Relaxed structures from a DFT study of interstitial H near the interface of amorphous ZrO2 on amorphous Al2O3

They can include metastable forms and reference structures, such as a clean host or a free molecule. Learned potentials proposed many of the starting structures, and made any amorphous part.

A periodic cell (Al52HO158Zr40, net moment 1 μB), relaxed in HSE06:
251
Lattice="11 0 0 0 11 0 0 0 23.5601" pbc="T T T"
Al 3.292 7.132 0.08
O 0.711 4.506 0.154
Zr 0.029 6.552 0.169
Zr 4.626 2.239 0.427
Zr 1.11 9.463 0.391
O 9.612 3.08 0.521
O 7.131 7.26 0.489
O 2.297 0.149 0.585
O 3.739 5.408 0.552
Zr 8.123 1.795 0.806
Zr 4.48 9.979 1.039
O 10.103 8.275 1.062
Zr 8.056 8.902 1.054
O 1.666 7.556 1.262
O 4.379 7.756 1.426
O 8.569 10.946 1.42
O 7.421 4.991 1.596
O 0.861 1.947 1.681
O 6.312 9.795 1.731
Zr 5.334 5.763 1.901
O 4.352 1.06 1.993
O 4.994 3.656 2.007
O 10.228 5.85 2.111
Zr 0.003 3.812 2.171
O 0.758 9.805 2.385
O 6.965 1.628 2.59
O 3.321 9.856 2.685
Zr 2.077 0.582 2.765
O 1.59 4.318 3.117
Zr 10.655 8.046 3.07
O 8.499 8.944 3.109
Zr 2.983 7.915 3.231
Zr 8.28 5.342 3.396
O 3.93 6.122 3.374
O 6.658 6.697 3.376
Zr 7.422 10.782 3.384
Zr 5.175 2.381 3.6
O 9.477 3.591 3.562
O 1.27 7.071 3.894
O 3.291 1.583 4.114
O 9.028 0.693 4.241
O 6.952 3.94 4.22
O 9.398 6.953 4.387
O 0.982 0.721 4.469
O 6.107 9.61 4.467
Zr 2.67 4.987 4.624
O 4.415 3.912 4.702
Zr 7.478 7.959 4.874
Zr 8.344 2.495 5.017
O 10.929 8.954 4.961
O 3.491 8.405 5.109
O 6.452 1.498 5.165
Zr 10.407 10.817 5.537
O 1.832 3.401 5.673
O 7.523 5.998 5.718
O 8.541 9.583 5.698
Zr 2.329 1.403 5.966
Zr 5.841 4.757 5.99
Zr 10.907 7.159 6.085
Zr 4.791 9.461 6.135
O 1.612 5.938 6.165
O 4.141 0.422 6.303
O 10.026 1.937 6.269
O 10.225 5.182 6.301
O 4.166 5.906 6.458
O 6.506 8.341 6.647
O 7.748 3.485 6.688
O 1.285 10.873 6.784
O 4.891 3.268 7.193
Zr 0.761 4.137 7.23
Zr 5.756 1.427 7.432
Zr 8.517 5.252 7.522
O 1.123 8.104 7.451
O 7.791 0.821 7.631
Zr 7.82 9.72 7.579
O 9.933 10.475 7.597
Zr 2.891 6.911 7.673
O 9.426 7.299 7.659
O 1.589 2.329 7.925
O 3.791 8.742 7.944
O 5.828 10.375 7.919
O 6.444 5.284 7.973
Zr 9.576 1.618 8.246
O 10.033 3.736 8.415
O 1.582 5.461 8.542
Zr 0.756 9.884 8.465
O 4.012 1.017 8.904
Zr 5.122 4.218 9.026
O 6.178 2.42 9.221
O 4.12 6.058 9.433
O 0.023 0.744 9.523
O 8.618 5.589 9.547
O 8.381 9.268 9.477
Zr 4.338 10.057 9.512
Zr 2.277 1.782 9.787
O 3.236 3.647 9.79
O 2.221 10.428 9.801
Zr 9.48 7.448 9.905
O 0.073 8.721 10.048
O 8.969 2.186 10.108
O 5.785 8.52 10.177
O 2.329 7.424 10.288
Zr 2.156 5.35 10.485
O 0.829 3.77 10.643
Zr 9.617 4.073 10.608
O 5.846 10.962 10.683
Zr 5.616 1.899 11.11
O 5.62 4.055 11.062
O 10.643 6.092 11.084
Zr 4.51 7.256 11.065
Zr 7.307 9.627 11.192
Zr 10.205 0.881 11.46
O 3.715 1.589 11.473
O 3.686 9.124 11.451
O 8.458 7.851 11.575
Zr 1.551 8.96 11.583
O 1.297 1.482 11.741
O 8.241 0.35 11.916
O 8.267 4.482 12.126
O 10.179 2.756 12.245
O 3.266 5.937 12.202
O 6.187 6.576 12.194
Al 6.549 4.843 12.271
O 10.963 10.13 12.286
Al 0.876 3.218 12.362
H 4.464 9.747 12.668
Al 2.724 1.273 12.939
O 6.469 2.112 12.927
Al 10.777 6.302 12.857
O 1.135 7.48 12.997
Al 7.576 7.355 13.119
O 0.668 4.815 13.217
O 7.044 9.111 13.165
O 2.123 10.497 13.373
Al 8.116 1.349 13.504
O 2.196 2.944 13.535
O 9.118 6.334 13.682
O 9.836 0.77 13.835
Al 2.773 6.589 13.822
O 4.159 0.819 13.966
O 6.647 4.66 14.032
Al 8.429 4.574 14.131
Al 0.335 10.692 14.057
O 3.511 8.183 14.202
Al 5.633 1.585 14.432
O 8.655 2.837 14.437
Al 3.614 10.042 14.396
O 7.026 0.479 14.697
O 4.406 5.894 14.672
Al 6.867 9.705 14.83
Al 1.521 4.081 14.851
O 6.788 7.342 14.908
O 0.866 1.202 15.073
Al 10.226 2.128 15.084
Al 4.906 7.57 15.202
Al 5.449 4.671 15.315
O 1.96 5.817 15.252
O 5.201 9.506 15.429
O 10.811 9.654 15.39
O 10.826 3.836 15.492
O 5.274 2.892 15.571
O 8.228 9.197 15.839
O 8.433 5.217 15.97
O 3.027 10.722 15.956
Al 8.205 7.331 16.092
Al 2.217 1.305 16.208
O 2.391 3.171 16.165
O 9.981 7.094 16.383
O 9.618 1.23 16.488
Al 9.327 10.43 16.543
Al 10.232 5.192 16.611
Al 0.062 8.469 16.678
O 4.345 7.39 16.871
Al 2.239 6.239 16.992
O 5.868 4.926 17.076
Al 4.346 10.297 17.154
Al 5.5 2.434 17.323
O 1.622 7.912 17.343
O 5.256 0.766 17.352
Al 7.646 4.67 17.517
O 0.701 5.499 17.544
O 7.243 2.862 17.552
O 7.372 7.17 17.687
Al 8.504 1.667 17.751
O 10.361 9.713 17.811
O 8.028 10.986 17.823
O 2.469 1.526 17.925
Al 2.524 3.367 17.955
Al 5.633 7.645 18.012
O 9.567 4.372 18.111
O 3.18 5.172 18.059
O 5.566 9.376 18.195
O 2.993 10.06 18.405
O 4.396 3.172 18.582
Al 4.888 4.996 18.626
Al 2.136 8.651 18.877
Al 6.923 10.222 18.915
O 1.152 3.538 19.135
Al 0.136 5.042 19.224
O 9.116 2.059 19.326
O 7.609 5.118 19.261
Al 2.672 0.498 19.439
O 5.305 6.595 19.365
Al 10.689 10.376 19.423
Al 8.014 6.946 19.466
O 9.742 6.83 19.674
O 7.676 8.832 19.716
O 0.85 0.629 19.752
Al 8.798 3.834 19.779
O 0.672 8.976 19.836
O 1.125 6.225 20.174
O 3.032 7.917 20.181
O 6.684 0.417 20.277
Al 0.986 2.305 20.393
O 5.322 4.439 20.448
O 2.739 1.998 20.458
Al 3.96 3.217 20.575
Al 0.013 7.54 20.606
O 9.441 10.791 20.571
Al 8.244 1.279 20.713
O 10.243 4.22 20.745
O 3.731 10.63 20.766
Al 2.688 6.306 21.017
O 7.809 3.036 21.051
Al 5.705 6.08 21.174
O 7.256 6.951 21.181
Al 5.253 0.281 21.444
O 2.969 4.522 21.355
Al 7.235 8.684 21.419
Al 3.949 8.879 21.389
O 5.043 2.226 21.599
O 5.65 9.361 21.698
Al 6.355 3.462 21.843
O 4.31 6.95 21.943
O 0.44 2.405 22.107
O 0.055 8.046 22.312
Al 9.509 10.633 22.32
O 8.447 1.017 22.489
Al 10.332 3.846 22.559
O 6.367 5.067 22.593
O 8.388 9.301 22.6
O 1.941 6.343 22.67
O 9.404 5.49 22.957
Al 2.478 4.544 23.122
O 3.109 8.928 23.056
O 0.038 10.941 23.087
O 5.07 0.349 23.224
Al 1.255 1.538 23.507
O 6.562 2.695 23.506
O 2.754 2.775 23.451
Al 7.732 5.7 23.52

A periodic cell (Al52HO158Zr40, charge -1), relaxed in HSE06:
251
Lattice="11 0 0 0 11 0 0 0 23.5601" pbc="T T T"
Al 3.317 7.11 0.037
O 0.728 4.481 0.143
Zr 0.05 6.528 0.165
Zr 4.631 2.249 0.424
Zr 1.117 9.435 0.373
O 9.63 3.061 0.502
O 3.758 5.381 0.522
O 7.155 7.226 0.526
O 2.301 0.127 0.573
Zr 8.123 1.797 0.793
Zr 8.065 8.886 1.027
Zr 4.474 9.969 0.995
O 10.108 8.253 1.063
O 1.687 7.535 1.234
O 4.386 7.735 1.397
O 8.563 10.946 1.416
O 7.435 4.955 1.606
O 0.872 1.929 1.673
O 6.309 9.777 1.697
Zr 5.337 5.755 1.898
O 4.339 1.071 1.99
O 4.995 3.658 2.014
O 10.248 5.829 2.109
Zr 10.997 3.794 2.173
O 0.777 9.77 2.382
O 6.955 1.63 2.587
O 3.338 9.847 2.65
Zr 2.075 0.557 2.761
O 1.576 4.293 3.135
Zr 10.656 8.019 3.074
O 8.486 8.937 3.102
Zr 2.985 7.908 3.197
Zr 7.397 10.768 3.337
Zr 8.264 5.323 3.412
O 3.922 6.112 3.364
O 6.649 6.679 3.375
Zr 5.152 2.377 3.609
O 9.46 3.563 3.56
O 1.286 7.046 3.862
O 3.282 1.546 4.13
O 6.935 3.939 4.235
O 8.971 0.653 4.283
O 9.384 6.936 4.387
O 0.956 0.705 4.459
O 6.114 9.628 4.478
Zr 2.642 5.008 4.636
O 4.382 3.909 4.707
Zr 7.458 7.961 4.881
Zr 8.307 2.477 5.034
O 10.934 8.935 4.956
O 3.492 8.436 5.07
O 6.397 1.525 5.184
Zr 10.388 10.794 5.548
O 1.815 3.4 5.688
O 7.487 6.003 5.734
O 8.567 9.502 5.747
Zr 2.293 1.396 5.971
Zr 5.798 4.753 6.007
Zr 10.857 7.159 6.119
O 1.566 5.947 6.175
Zr 4.759 9.464 6.158
O 10.007 1.937 6.277
O 10.188 5.178 6.312
O 4.089 0.427 6.369
O 4.122 5.914 6.454
O 7.712 3.479 6.698
O 6.469 8.349 6.652
O 1.243 10.866 6.782
O 4.845 3.271 7.219
Zr 0.725 4.116 7.237
Zr 5.727 1.433 7.474
Zr 8.478 5.242 7.531
O 1.09 8.101 7.474
O 7.765 0.823 7.616
Zr 7.788 9.723 7.602
O 9.903 10.483 7.614
Zr 2.849 6.903 7.711
O 9.398 7.288 7.68
O 5.8 10.38 7.94
O 1.565 2.316 7.96
O 6.401 5.274 7.98
O 3.765 8.736 7.953
Zr 9.548 1.617 8.263
O 9.985 3.736 8.419
O 1.585 5.403 8.538
Zr 0.715 9.889 8.486
O 4.013 1.037 9.029
Zr 5.094 4.209 9.056
O 6.154 2.424 9.241
O 8.551 5.592 9.55
O 4.1 6.036 9.451
O 8.339 9.294 9.499
O 10.985 0.748 9.553
Zr 4.316 10.038 9.561
Zr 2.228 1.756 9.848
O 2.185 10.445 9.797
O 3.212 3.601 9.87
Zr 9.431 7.456 9.918
O 0.03 8.733 10.048
O 8.921 2.183 10.113
O 2.272 7.38 10.243
O 5.769 8.507 10.187
Zr 2.134 5.334 10.499
O 0.732 3.825 10.647
Zr 9.535 4.086 10.62
O 5.834 10.961 10.688
Zr 5.482 1.877 11.13
O 5.586 4.028 11.097
O 10.555 6.136 11.089
Zr 4.477 7.269 11.089
Zr 7.266 9.63 11.239
O 3.643 9.088 11.4
Zr 10.142 0.894 11.5
O 3.632 1.509 11.623
O 8.403 7.849 11.584
Zr 1.548 8.964 11.574
O 1.201 1.537 11.786
O 8.197 0.343 11.98
O 8.21 4.5 12.152
O 3.235 5.915 12.197
O 6.136 6.559 12.227
O 10.083 2.774 12.257
Al 6.487 4.826 12.321
O 10.97 10.151 12.287
Al 0.747 3.312 12.365
Al 10.704 6.382 12.858
O 6.319 2.005 12.966
O 1.115 7.513 12.975
Al 2.546 1.39 13.066
Al 7.537 7.336 13.139
O 0.494 4.884 13.244
O 7.01 9.082 13.202
O 2.176 10.457 13.344
O 2.107 3.151 13.441
H 4.905 10.586 13.506
Al 8.033 1.321 13.584
O 9.062 6.368 13.702
Al 2.816 6.544 13.82
O 9.808 0.741 13.87
Al 0.358 10.673 14.043
O 6.617 4.575 14.066
O 3.646 8.105 14.111
Al 8.407 4.553 14.153
Al 3.643 9.916 14.327
O 3.698 1.438 14.426
Al 5.448 1.47 14.448
O 8.641 2.81 14.456
O 4.403 5.779 14.7
O 6.949 0.461 14.787
Al 1.48 4.154 14.836
O 0.984 1.227 14.896
O 6.795 7.244 14.909
Al 6.833 9.685 14.866
Al 10.26 2.111 15.062
O 1.942 5.88 15.233
Al 4.949 7.457 15.224
Al 5.436 4.539 15.371
O 10.853 9.644 15.388
O 10.819 3.816 15.502
O 5.29 9.299 15.633
O 5.401 2.764 15.72
O 8.25 9.171 15.811
Al 2.526 1.36 15.913
O 3.146 10.586 15.904
O 8.457 5.186 15.983
O 2.41 3.267 16.095
Al 8.217 7.304 16.072
O 9.995 7.073 16.378
O 9.725 1.207 16.495
Al 9.35 10.405 16.532
Al 10.268 5.191 16.614
Al 0.087 8.441 16.671
O 4.243 7.238 16.871
Al 2.357 6.243 16.987
O 5.901 4.925 17.089
Al 4.368 10.169 17.162
Al 5.605 2.276 17.435
O 1.63 7.887 17.357
Al 7.662 4.668 17.529
O 0.769 5.483 17.513
O 5.417 0.571 17.624
O 7.319 2.841 17.631
O 2.656 1.509 17.728
O 7.353 7.157 17.661
O 8.071 0 17.803
Al 8.616 1.665 17.761
O 10.366 9.665 17.803
Al 2.544 3.329 17.871
Al 5.587 7.546 17.985
O 9.626 4.391 18.134
O 3.213 5.088 18.081
O 5.477 9.237 18.28
O 2.969 10.03 18.364
O 4.497 3.106 18.611
Al 4.925 4.92 18.633
Al 6.788 10.313 18.795
Al 2.124 8.639 18.88
O 1.171 3.468 19.065
Al 0.21 4.987 19.176
Al 2.709 0.512 19.304
O 9.198 2.062 19.348
O 7.644 5.139 19.266
O 5.286 6.53 19.358
Al 8.004 7.018 19.436
Al 10.702 10.362 19.394
O 0.88 0.63 19.612
O 7.638 8.922 19.644
O 9.713 6.927 19.689
Al 8.833 3.852 19.782
O 0.689 8.985 19.863
O 1.124 6.215 20.147
O 3.04 7.902 20.167
O 6.693 0.435 20.275
Al 0.995 2.263 20.344
O 2.756 1.977 20.371
Al 3.978 3.19 20.544
O 5.348 4.416 20.473
Al 0.018 7.538 20.605
O 9.489 10.802 20.575
Al 8.266 1.272 20.697
O 10.293 4.225 20.738
O 3.751 10.633 20.711
O 7.832 3.034 21.038
Al 2.701 6.285 20.983
O 7.233 7.021 21.136
Al 5.731 6.083 21.156
O 2.969 4.494 21.32
Al 7.23 8.76 21.338
Al 5.252 0.293 21.428
Al 3.957 8.892 21.35
O 5.042 2.223 21.605
O 5.643 9.383 21.724
Al 6.368 3.465 21.822
O 4.322 6.933 21.926
O 0.462 2.368 22.071
O 0.085 8.036 22.324
Al 9.518 10.631 22.314
O 8.452 1.013 22.484
Al 10.361 3.825 22.539
O 6.423 5.077 22.569
O 1.954 6.316 22.642
O 8.385 9.302 22.578
O 9.425 5.473 22.956
O 3.114 8.918 23.027
Al 2.489 4.524 23.09
O 0.039 10.929 23.099
O 5.064 0.365 23.218
O 2.757 2.755 23.431
Al 1.262 1.517 23.496
O 6.568 2.705 23.497
Al 7.761 5.674 23.54

A periodic cell (Al52HO158Zr40, charge -1), relaxed in HSE06:
251
Lattice="11 0 0 0 11 0 0 0 23.5601" pbc="T T T"
Al 7.718 5.693 -0.002
Al 3.265 7.137 0.075
O 0.694 4.511 0.151
Zr 0.008 6.553 0.177
Zr 4.609 2.252 0.438
Zr 1.083 9.464 0.39
O 9.59 3.088 0.524
O 3.716 5.412 0.54
O 7.109 7.254 0.51
O 2.269 0.153 0.575
Zr 8.102 1.796 0.817
Zr 4.452 9.988 1.033
O 10.073 8.275 1.061
Zr 8.025 8.911 1.06
O 1.657 7.554 1.236
O 4.357 7.76 1.415
O 8.554 10.946 1.404
O 7.391 4.983 1.623
O 0.836 1.958 1.676
O 6.284 9.809 1.725
Zr 5.304 5.775 1.909
O 4.327 1.064 1.988
O 4.962 3.662 2.012
O 10.223 5.859 2.103
Zr 10.967 3.827 2.182
O 0.731 9.791 2.377
O 6.922 1.626 2.559
O 3.284 9.86 2.659
Zr 2.036 0.583 2.762
O 1.558 4.328 3.113
Zr 10.604 8.038 3.075
O 8.454 8.946 3.111
Zr 2.937 7.917 3.21
O 3.886 6.12 3.365
O 6.6 6.693 3.38
Zr 7.363 10.791 3.405
Zr 8.213 5.324 3.452
Zr 5.143 2.383 3.607
O 9.437 3.591 3.571
O 1.225 7.069 3.874
O 3.249 1.583 4.096
O 8.999 0.685 4.214
O 6.895 3.911 4.238
O 0.93 0.71 4.447
O 9.348 6.938 4.38
O 6.054 9.59 4.449
Zr 2.633 4.995 4.635
O 4.368 3.903 4.714
Zr 7.429 7.961 4.878
Zr 8.307 2.473 5.023
O 10.866 8.937 4.958
O 6.442 1.434 5.099
O 3.434 8.43 5.06
Zr 10.346 10.803 5.539
O 1.788 3.386 5.641
O 7.492 5.961 5.684
O 8.472 9.586 5.702
Zr 2.278 1.386 5.95
Zr 5.769 4.777 6.019
Zr 10.854 7.136 6.084
Zr 4.733 9.454 6.122
O 1.565 5.936 6.16
O 4.089 0.426 6.279
O 9.977 1.899 6.271
O 10.188 5.155 6.293
O 4.114 5.92 6.459
O 6.442 8.309 6.627
O 7.736 3.443 6.705
O 1.214 10.854 6.747
O 4.886 3.284 7.223
Zr 0.735 4.1 7.219
O 1.046 8.083 7.45
Zr 5.686 1.413 7.477
Zr 8.49 5.211 7.52
O 9.36 7.266 7.639
Zr 7.744 9.691 7.608
O 9.861 10.461 7.596
O 7.716 0.801 7.657
Zr 2.814 6.899 7.731
O 1.605 2.293 7.894
O 3.7 8.746 7.89
O 5.768 10.351 7.874
O 6.426 5.298 7.963
Zr 9.494 1.605 8.26
O 10.032 3.698 8.413
Zr 0.696 9.889 8.443
O 1.609 5.345 8.51
O 4.012 0.975 8.883
Zr 5.122 4.254 9.089
O 6.162 2.409 9.235
O 10.956 0.737 9.505
O 8.61 5.528 9.542
O 4.107 6.069 9.506
O 8.282 9.22 9.49
Zr 4.3 9.973 9.498
Zr 2.316 1.785 9.761
O 3.27 3.62 9.765
O 2.167 10.423 9.75
Zr 9.425 7.425 9.881
O 5.735 8.439 9.941
O 10.948 8.781 10.023
O 8.931 2.199 10.124
O 2.045 7.359 10.081
Zr 2.225 5.389 10.475
O 0.874 3.782 10.646
Zr 9.658 4.054 10.617
O 5.817 10.888 10.686
Zr 5.687 1.832 11.107
O 5.661 4.023 11.097
O 10.595 6.086 11.102
Zr 4.743 7.361 11.252
O 3.571 9.046 11.313
Zr 7.235 9.543 11.294
O 3.768 1.61 11.444
Zr 10.208 0.83 11.453
O 8.394 7.753 11.523
Zr 1.519 8.862 11.454
O 1.35 1.447 11.698
O 8.228 0.348 11.905
O 10.239 2.706 12.234
O 8.331 4.431 12.182
O 3.281 6.047 12.166
Al 0.938 3.17 12.335
Al 6.613 4.755 12.321
O 6.313 6.492 12.293
H 5.673 8.785 12.253
O 0.017 10.114 12.284
Al 2.783 1.211 12.888
O 6.52 2.114 12.942
Al 10.814 6.256 12.855
O 1.15 7.454 12.995
O 0.74 4.777 13.207
Al 7.705 7.334 13.17
O 7.585 9.136 13.333
O 2.16 10.516 13.445
Al 8.157 1.317 13.508
O 2.239 2.872 13.546
O 9.188 6.294 13.718
O 4.312 0.652 13.799
O 9.869 0.74 13.844
Al 2.766 6.629 13.792
O 6.683 4.584 14.089
O 3.579 8.206 14.145
Al 0.368 10.667 14.055
Al 8.473 4.536 14.162
Al 5.676 1.537 14.406
Al 3.646 10.038 14.422
O 8.698 2.803 14.454
O 4.436 5.875 14.645
O 7.076 0.474 14.739
Al 1.546 4.081 14.826
O 6.832 7.33 14.932
Al 6.979 9.688 14.877
O 0.871 1.185 15.121
Al 10.258 2.107 15.091
O 1.989 5.832 15.237
Al 4.958 7.553 15.166
Al 5.438 4.62 15.314
O 5.266 9.488 15.364
O 10.829 9.646 15.407
O 10.85 3.838 15.486
O 5.25 2.807 15.584
O 8.461 5.198 15.993
O 8.241 9.183 16.002
O 3.155 10.831 15.958
Al 8.223 7.328 16.136
Al 2.222 1.343 16.22
O 2.408 3.195 16.168
O 9.994 7.084 16.415
O 9.653 1.238 16.517
Al 10.257 5.185 16.617
Al 9.357 10.443 16.595
Al 0.066 8.465 16.693
O 4.345 7.369 16.828
Al 2.275 6.251 16.978
O 5.858 4.885 17.074
Al 4.362 10.338 17.215
O 1.635 7.917 17.345
Al 5.527 2.422 17.354
O 5.34 0.743 17.541
Al 7.646 4.689 17.527
O 0.736 5.495 17.534
O 7.268 2.872 17.561
O 7.356 7.118 17.698
Al 8.54 1.692 17.771
O 10.401 9.717 17.838
O 8.065 0.018 17.867
O 2.487 1.546 17.934
Al 2.533 3.389 17.961
Al 5.618 7.621 17.992
O 9.6 4.393 18.139
O 3.193 5.178 18.064
O 5.553 9.347 18.174
O 2.97 10.076 18.395
O 4.401 3.171 18.594
Al 4.894 4.984 18.638
Al 2.127 8.66 18.883
Al 6.88 10.268 18.886
O 1.162 3.542 19.14
Al 0.151 5.042 19.215
O 7.613 5.119 19.273
Al 2.666 0.513 19.449
O 9.14 2.08 19.351
O 5.293 6.589 19.356
Al 7.996 6.965 19.474
Al 10.691 10.382 19.452
O 9.721 6.878 19.686
O 7.637 8.86 19.688
O 0.846 0.644 19.752
Al 8.809 3.853 19.798
O 0.684 8.991 19.867
O 1.119 6.246 20.156
O 3.04 7.923 20.168
O 6.679 0.427 20.29
Al 0.978 2.316 20.404
O 2.73 2.004 20.475
O 5.318 4.446 20.456
Al 3.954 3.221 20.583
Al 0.005 7.551 20.618
O 9.438 10.797 20.589
Al 8.241 1.287 20.72
O 10.255 4.245 20.758
O 3.727 10.638 20.752
Al 2.681 6.312 21.009
O 7.81 3.048 21.058
Al 5.698 6.089 21.182
O 7.232 6.979 21.169
O 2.956 4.528 21.345
Al 5.244 0.294 21.448
Al 7.218 8.715 21.394
Al 3.938 8.886 21.389
O 5.042 2.233 21.595
O 5.632 9.375 21.701
Al 6.353 3.469 21.851
O 4.298 6.954 21.938
O 0.42 2.409 22.109
O 0.039 8.056 22.321
Al 9.48 10.639 22.341
O 8.423 1.025 22.493
Al 10.316 3.854 22.57
O 6.37 5.079 22.592
O 8.36 9.304 22.598
O 1.921 6.345 22.651
O 9.38 5.493 22.965
O 3.089 8.934 23.042
Al 2.458 4.549 23.115
O 0.013 10.948 23.092
O 5.043 0.362 23.22
O 2.738 2.78 23.443
Al 1.235 1.546 23.511
O 6.545 2.705 23.508
